Relaxed structures: BeHg4Te5

In BeHg4Te5, every Te atom was replaced by S or Se. Each began in the structure of BeHg4Te5, and the atoms and the lattice relaxed within its symmetry.

BeHg4Te5 (I-4), relaxed in r2SCAN+SOC (our DFT code):
{"group": "I-4", "cell": {"a": 10.031, "c": 6.375}, "sites": [["Be", "2a", 0, 0, 0], ["Hg", "8g", 0.101, 0.2902, 0.5015], ["Te", "2d", 0, 0.5, 0.75], ["Te", "8g", 0.0875, 0.8166, 0.2185]]}

BeHg4Te5 (I-4), relaxed in MS1 (VASP):
{"group": "I-4", "cell": {"a": 9.992, "c": 6.343}, "sites": [["Be", "2a", 0, 0, 0], ["Hg", "8g", 0.1016, 0.2908, 0.5023], ["Te", "2d", 0, 0.5, 0.75], ["Te", "8g", 0.0876, 0.8158, 0.22]]}

BeHg4Te5 (I-4), relaxed in r2SCANh (our DFT code):
{"group": "I-4", "cell": {"a": 10.028, "c": 6.373}, "sites": [["Be", "2a", 0, 0, 0], ["Hg", "8g", 0.1009, 0.2901, 0.5013], ["Te", "2d", 0, 0.5, 0.75], ["Te", "8g", 0.0875, 0.8169, 0.2183]]}

BeHg4S5 (I-4), relaxed in MS1 (VASP):
{"group": "I-4", "cell": {"a": 8.996, "c": 5.731}, "sites": [["Be", "2a", 0, 0, 0], ["Hg", "8g", 0.1019, 0.2879, 0.5003], ["S", "2d", 0, 0.5, 0.75], ["S", "8g", 0.0827, 0.8226, 0.21]]}

BeHg4S5 (I-4), relaxed in r2SCANh (our DFT code):
{"group": "I-4", "cell": {"a": 8.954, "c": 5.71}, "sites": [["Be", "2a", 0, 0, 0], ["Hg", "8g", 0.1028, 0.2887, 0.4987], ["S", "2d", 0, 0.5, 0.75], ["S", "8g", 0.0831, 0.8227, 0.2112]]}

BeHg4Se5 (I-4), relaxed in HSE06 (our DFT code):
{"group": "I-4", "cell": {"a": 9.391, "c": 5.973}, "sites": [["Be", "2a", 0, 0, 0], ["Hg", "8g", 0.102, 0.2889, 0.501], ["Se", "2d", 0, 0.5, 0.75], ["Se", "8g", 0.0845, 0.8205, 0.2132]]}

BeHg4Se5 (I-4), relaxed in MS1 (VASP):
{"group": "I-4", "cell": {"a": 9.395, "c": 5.978}, "sites": [["Be", "2a", 0, 0, 0], ["Hg", "8g", 0.1007, 0.2873, 0.5037], ["Se", "2d", 0, 0.5, 0.75], ["Se", "8g", 0.0842, 0.8193, 0.2119]]}

BeHg4Se5 (I-4), relaxed in r2SCANh (our DFT code):
{"group": "I-4", "cell": {"a": 9.371, "c": 5.968}, "sites": [["Be", "2a", 0, 0, 0], ["Hg", "8g", 0.1014, 0.2883, 0.5009], ["Se", "2d", 0, 0.5, 0.75], ["Se", "8g", 0.0847, 0.8202, 0.2126]]}
